Relaxed surfaces of TlTaS3 (Pnma)

Miller indices refer to the conventional cell with roughly a = 9.2 Å, b = 3.5 Å, c = 14.1 Å. A slab's termination, or an adsorbate's site, needn't be the most stable one. Unless it was free, the lattice is the bulk crystal's, which may come from another functional.

A (101) slab (24 S, 8 Ta and 8 Tl atoms), relaxed in r2SCAN+rVV10:
40
Lattice="3.5029 0 0 0 16.9784 0 0 0 29.9294" pbc="T T F"
S 2.627 1.186 7.389
Tl 0.876 3.552 8.482
S 0.876 6.884 8.676
S 0.876 15.289 8.672
Tl 2.627 12.66 9.093
Ta 2.627 16.906 9.194
S 2.627 9.565 10.114
Ta 2.627 6.793 10.333
S 0.876 1.19 10.446
S 2.627 4.596 10.8
S 0.876 12.324 11.445
S 2.627 15.6 11.708
Ta 0.876 10.074 11.794
S 0.876 7.403 12.015
Ta 0.876 16.903 12.866
S 2.627 1.528 13.448
Tl 0.876 4.373 13.414
S 2.627 10.015 13.487
Tl 2.627 13.275 13.921
S 0.876 15.69 14.765
S 2.627 6.267 15.164
Tl 0.876 8.683 16.008
S 0.876 11.943 16.442
Tl 2.627 0.606 16.515
S 0.876 3.451 16.481
Ta 2.627 5.054 17.063
S 2.627 14.555 17.914
Ta 2.627 11.884 18.136
S 0.876 6.357 18.221
S 2.627 9.634 18.484
S 0.876 0.383 19.129
S 2.627 3.789 19.484
Ta 0.876 15.164 19.596
S 0.876 12.393 19.815
Ta 0.876 5.051 20.735
Tl 0.876 9.297 20.837
S 2.627 6.668 21.257
S 2.627 15.074 21.254
Tl 2.627 1.428 21.447
S 0.876 3.793 22.54
